Relaxed structures from a DFT study of an O vacancy near the interface of amorphous Al2O3 on amorphous InGa3Zn2O8

They can include metastable forms and reference structures, such as a clean host or a free molecule. Learned potentials proposed many of the starting structures, and made any amorphous part.

A periodic cell (Al104Ga60In20O315Zn40), relaxed in HSE06:
539
Lattice="11 11 0 -11 11 0 0 0 25.3497" pbc="T T T"
Ga -2.649 3.966 0.226
O -3.2 9.38 0.228
O 7.858 9.365 0.193
O 0.255 9.95 0.283
O 0.269 20.946 0.274
In 2.443 3.916 0.404
O 5.464 7.273 0.386
In 2.477 14.923 0.382
Ga -2.532 15.281 0.43
Zn -3.758 11.3 0.453
Zn -7.415 11.789 0.648
O -5.41 7.183 0.679
Zn 7.496 11.305 0.682
Zn 3.564 11.738 0.704
Ga -5.594 16.296 0.778
O 3.574 5.569 0.946
Ga 3.479 7.465 0.853
Ga -1.465 9.139 0.927
Ga -1.429 20.136 0.939
Ga 5.521 16.264 0.97
Ga 3.461 18.357 0.954
O -2.075 5.525 1.097
O 1.528 7.726 1.068
O -5.116 14.279 1.114
O 3.665 16.479 1.086
In -0.03 6.229 1.202
O 1.549 18.808 1.2
O 5.799 14.253 1.251
In 0.103 17.273 1.401
O -2.033 2.893 1.596
O -2 13.968 1.624
Zn -0.074 13.961 1.635
O 0.333 1.026 1.734
Zn -0.086 2.907 1.665
O -7.71 10.224 1.749
O 0.345 12.068 1.715
O -8.045 13.362 1.692
O 2.999 13.359 1.682
O -1.84 16.55 1.669
O 3.267 10.174 1.754
Zn 1.438 9.695 1.864
Zn -9.553 9.808 1.877
O 8.948 10.619 2.13
O -1.975 10.518 2.174
O -4.667 11.443 2.186
O 6.254 11.397 2.197
O 0.743 4.514 2.312
O -1.117 7.805 2.299
O 0.903 15.47 2.348
O -1.089 18.986 2.414
Ga 6.035 13.131 2.649
Ga -4.833 13.207 2.554
O -5.115 16.599 2.623
O -7.048 7.862 2.719
O 3.941 7.874 2.669
O -5.022 5.565 2.793
Zn -2.698 6.431 2.754
O 7.179 8.102 3.015
O -3.737 8.035 3.063
Ga -0.681 11.418 3.106
Ga 10.271 11.437 3.135
Zn -2.576 17.671 3.057
Zn -2.306 3.679 3.299
Ga 5.587 7.323 3.291
Ga -5.373 7.352 3.326
Zn -2.305 14.907 3.275
Ga -7.123 9.944 3.44
In -3.682 10.057 3.414
Ga 3.849 9.942 3.457
In 7.268 10.083 3.484
Ga -8.112 13.069 3.467
Ga 2.826 13.067 3.463
O 0.402 9.855 3.571
O 0.426 20.961 3.625
O 0.945 6.764 3.84
O -6.281 13.609 3.796
Zn -6.203 15.633 3.847
O 0.941 17.763 3.817
Ga -0.297 8.113 3.938
O -3.65 13.574 3.917
O 4.652 13.583 3.883
Zn 4.788 15.623 3.933
O 7.283 13.466 3.955
Ga -0.197 19.207 4.011
Ga 1.279 4.858 4.05
O 2.862 11.407 4.15
Ga 1.312 15.835 4.101
Zn 2.8 7.183 4.19
O -8.037 11.429 4.194
Zn 2.809 18.179 4.228
O -1.008 1.898 4.28
O -2.321 5.263 4.301
O -5.552 9.748 4.349
O -0.932 12.807 4.323
O 5.407 9.819 4.406
O -2.357 16.365 4.476
O 1.796 3.003 4.567
O 3.117 5.27 4.616
O 1.801 13.99 4.631
O 3.118 16.276 4.683
O -8.041 8.95 4.98
O 2.955 8.941 4.977
O -2.424 10.71 4.967
O 8.633 10.708 4.955
O -5.847 7.238 5.142
O 5.146 7.258 5.115
Zn -9.336 10.432 5.145
Zn 1.592 10.363 5.109
Ga 8.304 12.549 5.233
Ga -2.671 12.575 5.166
Ga -5.519 13.521 5.524
O -0.963 8.054 5.619
Ga 5.466 13.482 5.59
O -5.12 15.326 5.593
O 5.897 15.284 5.64
O -0.916 19.079 5.664
O 0.529 4.738 5.792
O 0.527 15.734 5.822
Zn -0.321 2.97 5.883
Ga -6.389 8.863 5.935
Zn -0.289 13.929 5.872
Ga 4.592 8.871 5.951
O -4.357 12.226 6.074
O 6.635 12.18 6.126
In -3.207 5.011 6.213
In -3.234 16.002 6.329
Zn 4.77 5.901 6.381
Zn 4.785 16.904 6.426
O -2.252 2.881 6.516
In 2.438 3.887 6.5
O -2.236 13.886 6.498
Zn -0.257 6.367 6.573
In 2.433 14.881 6.563
Zn -0.274 17.349 6.606
In -1.885 9.608 6.689
In 9.119 9.611 6.722
O 0.598 10.316 6.709
O -6.946 13.477 6.714
O 0.607 21.329 6.705
O 4.045 13.464 6.772
O -6.462 10.454 6.952
O 4.524 10.454 6.989
O -3.904 9.214 7.232
O 7.102 9.203 7.244
Ga -4.694 10.858 7.295
O 0.951 2.516 7.449
Ga 6.292 10.833 7.375
O -1.808 5.736 7.464
O 1.308 7.085 7.496
O 0.952 13.502 7.477
O -1.815 16.784 7.543
O 1.312 18.083 7.501
O -4.732 17.053 7.646
O 3.614 5.114 7.724
O -4.697 6.04 7.655
O -6.777 8.059 7.748
O 4.208 8.058 7.761
Ga 0.85 8.779 7.798
Zn -9.511 11.642 7.782
Zn 1.494 11.628 7.784
O 3.625 16.113 7.753
Ga 0.859 19.781 7.786
O -2.106 11.283 8.082
O 8.882 11.289 8.092
Ga -6.55 12.936 8.419
O -0.898 8.875 8.481
Ga 4.443 12.928 8.476
In -2.957 13.212 8.456
In 8.041 13.226 8.507
O -0.881 19.895 8.503
Ga -7.128 9.795 8.633
Zn 2.853 6.713 8.712
Ga 3.852 9.787 8.659
O -4.875 12.16 8.667
O 6.124 12.167 8.71
Zn 2.873 17.735 8.71
In 6.165 7.843 8.785
In -4.821 7.852 8.771
O -8.941 9.522 8.917
O 2.038 9.524 8.937
O -7.843 11.749 8.859
O 3.145 11.743 8.902
Ga -5.587 15.85 8.919
Ga 5.437 15.853 8.943
O -3.887 4.007 9.044
O -3.894 15.006 8.958
Ga 0.368 2.758 9.228
Zn -2.223 5.138 9.234
Ga 0.358 13.75 9.251
Zn -2.209 16.111 9.279
O -1.35 3.232 9.549
O -1.374 14.214 9.539
O -5.547 9.695 9.639
O 5.461 9.704 9.632
O -6.517 14.306 9.637
O 0.272 0.885 9.698
O 0.261 11.884 9.722
O 4.486 14.312 9.67
Ga -1.397 10.937 9.787
Ga 9.612 10.943 9.799
O 1.605 3.958 9.871
Ga -1.504 7.917 9.924
O 1.605 14.965 9.857
Ga -1.517 18.924 9.925
O -6.151 6.317 9.964
O 4.853 6.304 9.972
O -3.223 7.322 9.969
O -3.239 18.344 9.993
O -0.947 6.241 10.381
Zn -9.045 11.049 10.356
Zn 1.935 11.053 10.387
O -0.967 17.254 10.421
Zn -4.715 11.237 10.546
O 2.094 6.902 10.65
Zn 6.305 11.236 10.569
O -2.788 11.994 10.566
O 8.228 12.015 10.569
O 2.101 17.931 10.643
Ga 3.087 3.339 10.836
Ga 3.078 14.355 10.845
O -1.201 9.477 10.998
O -1.217 20.48 11.011
In 0.713 5.394 11.215
In 0.735 16.43 11.179
O -8.016 9.799 11.354
O 2.971 9.793 11.369
O -8.547 12.738 11.518
O 2.45 12.762 11.555
In -1.832 2.587 11.699
Zn -3.151 6.301 11.742
In -1.87 13.564 11.68
Ga 4.455 6.345 11.78
Zn -3.138 17.311 11.757
Ga 4.443 17.37 11.768
Ga 2.206 8.26 11.918
Ga 2.203 19.288 11.924
O -0.048 14.549 11.983
O -0.02 3.543 12.081
O -2.815 4.433 12.142
O 3.589 4.644 12.052
O -5.665 12.009 12.075
O 5.342 11.988 12.085
O 3.564 15.671 12.051
O -2.806 15.434 12.16
O -4.914 6.9 12.413
O 6.091 6.871 12.446
Zn -7.308 11.139 12.548
Zn 3.71 11.114 12.56
O -0.695 1.042 12.829
Ga 1.083 1.511 12.805
Ga -1.135 9.085 12.85
O -0.678 12.087 12.85
Ga 1.109 12.525 12.855
Ga -1.143 20.092 12.863
O 3.515 7.452 12.996
O -2.491 7.831 12.965
O 0.639 8.315 13.012
O 3.504 18.461 12.99
O -2.492 18.826 12.994
O 0.63 19.31 13.01
O 0.667 5.638 13.312
O 0.63 16.629 13.294
Ga -4.799 12.832 13.431
Ga 6.209 12.815 13.439
Ga -4.247 8.228 13.547
O -9.017 11.038 13.526
Ga 6.749 8.199 13.584
O 2.011 11.06 13.557
O -2.954 13.088 13.631
O 8.048 13.073 13.631
O -4.994 14.639 13.714
O 6.008 14.624 13.7
Al 0.057 15.04 13.697
Al -3.167 4.067 13.832
O -4.418 10.02 13.802
O 6.554 9.989 13.819
Zn -6.866 15.117 13.789
Zn 4.144 15.123 13.771
Al 0.158 4.051 13.854
Al -3.175 15.072 13.853
O 1.38 2.779 14.039
O 1.296 13.853 14.078
Al 0.726 7.052 14.296
Al 0.715 18.04 14.286
O -1.275 10.011 14.435
O 9.713 10.001 14.459
O -1.462 4.002 14.597
Ga -1.539 11.929 14.596
Ga 9.448 11.918 14.593
O -1.446 15.025 14.614
O -3.489 5.584 14.789
Al -7.239 7.484 14.835
Al 3.773 7.483 14.843
O -3.488 16.576 14.835
O 4.225 5.686 15.042
O 4.231 16.689 15.015
O -5.205 7.593 15.094
O 5.802 7.576 15.147
O -7.597 9.286 15.096
O 3.428 9.284 15.128
O -5.463 12.336 15.138
O 5.527 12.315 15.136
Al -8.964 10.453 15.161
Al 2.061 10.451 15.187
O 2.12 6.804 15.286
O -0.65 7.265 15.341
Al -4.495 10.823 15.338
O 2.112 17.768 15.263
O -0.651 18.259 15.339
Al 6.484 10.791 15.353
O 3.329 3.415 15.522
O 3.325 14.409 15.498
Al -5.101 5.767 15.624
Al -2.214 6.472 15.732
Al -5.105 16.758 15.673
Al 1.514 2.507 15.813
Al 1.471 13.506 15.849
Al -2.2 17.463 15.76
O -0.433 1.893 15.876
O 0.861 4.29 15.861
Al 2.56 5.12 15.863
Al -1.029 8.98 15.934
O 8.07 11.344 15.934
O -2.902 11.358 15.925
O -0.432 12.896 15.893
Al 2.588 16.111 15.874
O 0.705 9.637 16.043
O -8.684 11.944 16.048
Al -1.017 19.968 15.959
O 0.711 20.621 16.046
O -2.706 8.197 16.082
O 2.318 11.958 16.05
O 0.895 15.266 16.13
O -2.693 19.179 16.145
Al -6.173 13.676 16.186
Al 4.823 13.672 16.164
Al -1.161 3.533 16.375
Al -1.121 14.554 16.408
O -5.222 9.784 16.532
O -5.138 15.095 16.522
O 5.855 15.1 16.478
O 5.791 9.755 16.577
Al -4.378 8.185 16.727
Al -6.889 9.344 16.741
Al 6.645 8.168 16.809
Al 4.121 9.322 16.788
O -1.963 5.154 16.925
O -6.892 7.63 16.991
O 4.099 7.611 17.045
O 8.148 13.835 16.962
O -2.828 13.862 16.958
O -1.94 16.165 16.964
O -4.252 6.343 17.168
O -4.255 17.32 17.236
Al -3.626 4.388 17.355
Al -3.611 15.396 17.406
Al -2.946 12.207 17.488
Al 8.018 12.173 17.504
O 2.646 5.289 17.609
O -8.057 10.183 17.626
O 2.927 10.189 17.623
O 2.735 16.302 17.607
O -6.635 12.923 17.671
O 4.403 12.912 17.661
O 1.623 2.569 17.757
Al 1.178 9.609 17.776
O 1.63 13.511 17.813
Al 1.207 20.597 17.78
Al -8.259 12.009 17.908
Al 2.761 12.016 17.902
O -0.739 9.106 18.11
O -0.712 20.092 18.126
O -0.592 3.472 18.18
Al 2.922 6.952 18.166
O -0.599 14.446 18.229
Al 1.292 15.34 18.22
Al 2.967 17.965 18.155
Al 1.269 4.332 18.331
O 1.478 7.956 18.272
O -4.384 11.63 18.324
O 1.504 18.942 18.266
O -4.077 8.505 18.449
O 6.625 11.56 18.411
Al 0.01 1.802 18.498
O 6.931 8.45 18.547
O -1.542 11.812 18.49
O 9.463 11.817 18.453
O 0.203 5.73 18.573
O -10.028 11.206 18.556
O 0.974 11.179 18.625
Al 0.024 12.795 18.573
O 0.236 16.729 18.571
Al -1.454 5.05 18.92
Al -3.678 6.81 18.922
Al -0.186 7.427 18.948
Al -1.393 16.043 18.955
Al -3.646 17.749 19.009
Al -0.144 18.416 18.991
O -3.398 4.726 19.075
O -1.934 6.845 19.054
O -3.367 15.723 19.141
O -1.899 17.82 19.136
Al 5.233 12.493 19.201
Al -5.826 12.551 19.223
Al -4.569 10.04 19.33
Al -1.48 10.244 19.346
Al 9.592 10.271 19.332
Al 6.462 9.915 19.54
O -6.215 9.302 19.587
O 4.73 9.284 19.573
O 3.468 11.916 19.648
O -7.597 11.914 19.665
O 3.549 6.764 19.793
O 3.593 17.773 19.769
O 2.04 15.236 19.985
O 1.976 4.259 20.063
O -4.962 6.367 20.053
O 6.085 13.819 20.142
O 0.545 1.908 20.211
O 6.069 6.369 20.197
O -2.991 10.077 20.196
O 8.105 10.177 20.219
O -5.036 13.862 20.211
O 0.566 12.887 20.294
Al 1.059 11.119 20.495
Al -9.888 11.173 20.451
O -5.324 11.374 20.547
Al 6.241 15.638 20.495
Al -6.001 7.797 20.593
Al 4.987 7.785 20.603
O -8.826 9.731 20.569
Al 3.87 10.453 20.585
O -1.147 4.729 20.654
O 0.229 7.478 20.677
O 2.212 9.707 20.651
Al -7.131 10.433 20.661
O 5.689 11.368 20.677
Al -4.79 15.625 20.656
O -1.016 15.648 20.689
O 0.26 18.468 20.715
O -0.491 10.3 20.771
Al 3.066 16.467 20.8
O -0.438 21.335 20.766
Al 3.018 5.484 20.861
Al 1.372 3.035 21.21
Al 1.493 14.048 21.175
O 6.388 8.738 21.343
Al 6.744 12.706 21.438
O 4.475 15.506 21.376
Al 0.093 5.815 21.532
Al 1.764 8.1 21.527
O -4.634 8.464 21.546
Al 1.821 19.166 21.522
O 4.45 4.687 21.56
Al -4.424 12.579 21.557
Al 0.221 16.803 21.61
O -7.298 8.273 21.843
O -2.71 13.092 21.763
Al -2.069 14.797 21.79
O 1.847 6.249 21.929
O 3.749 8.073 21.941
Al -3.376 9.561 21.863
Al 7.761 9.636 21.872
O 8.351 13.416 21.915
O 1.983 17.322 21.888
O -3.768 4.851 22.031
O -3.582 15.717 22.049
Al -2.069 4.236 22.105
O -9.9 11.439 22.249
O 2.834 13.316 22.171
O -8.247 13.468 22.174
O 1.069 11.351 22.283
O 0.464 3.979 22.365
O 0.857 15.115 22.38
O -7.048 10.948 22.485
Al -0.354 10.181 22.593
O 3.931 10.727 22.632
Al 4.24 14.278 22.624
Al -0.263 21.221 22.58
O -1.872 9.065 22.708
O -4.032 11.026 22.713
O 7.312 11.222 22.733
Al -6.817 14.364 22.717
O -1.8 20.072 22.729
O -1.179 5.997 22.789
O 5.629 13.14 22.812
O -5.353 13.403 22.836
O 0.859 8.815 23.009
Al -8.445 11.882 23.034
O -0.915 17.02 22.966
O 0.889 19.851 23.044
Al 2.507 11.804 23.054
Al -4.398 5.773 23.413
O -5.973 6.372 23.385
Al -6.745 7.898 23.44
Al 4.03 8.981 23.371
Al 5.6 11.202 23.45
O -1.443 14.364 23.413
Al -1.715 7.479 23.536
Al -5.614 10.777 23.522
Al 8.642 12.583 23.482
Al -2.199 12.717 23.5
Al -1.587 18.497 23.565
Al -3.63 16.327 23.737
O -1.712 3.644 23.91
O -0.943 11.5 23.88
O 10.054 11.551 23.863
Al 0.095 15.097 23.943
O -3.338 18.087 23.934
Al 0.054 3.968 24.038
O -3.381 7.099 24.021
O 5.633 9.403 23.963
O -5.584 9.113 24.123
O -7.117 14.175 24.443
O 4.13 14.463 24.373
O -5.101 15.702 24.407
O 2.957 8.463 24.628
O 2.938 19.017 24.608
O -8.859 11.579 24.685
O 2.139 11.606 24.711
O -3.433 12.914 24.729
Al -5.225 13.631 24.709
O -4.336 4.564 24.797
Al 1.067 8.493 24.772
Al 1.118 19.428 24.793
Al 6.648 8.256 24.889
O 7.549 12.928 24.855
Al 5.759 13.657 24.862
O 0.889 5.179 24.966
O -0.709 7.771 24.969
Al -4.375 8.192 25.034
O -5.751 11.814 24.954
O 5.178 11.929 24.993
O 0.57 13.691 25.026
O 0.547 2.627 25.07
O 0.906 16.213 25.06
O -0.677 18.753 25.064
Al 0.44 0.784 25.214
Al 0.423 11.823 25.22
